Relaxed structures from a DFT study of Mo3Al (Pm-3n)

They can include metastable forms and reference structures, such as a clean host or a free molecule. Learned potentials proposed many of the starting structures, and made any amorphous part.

A crystal (Mo3Al), relaxed in rev-vdW-DF2:
{"group": "Pm-3n", "cell": {"a": 4.948}, "sites": [["Al", "2a", 0, 0, 0], ["Mo", "6c", 0, 0.5, 0.25]]}
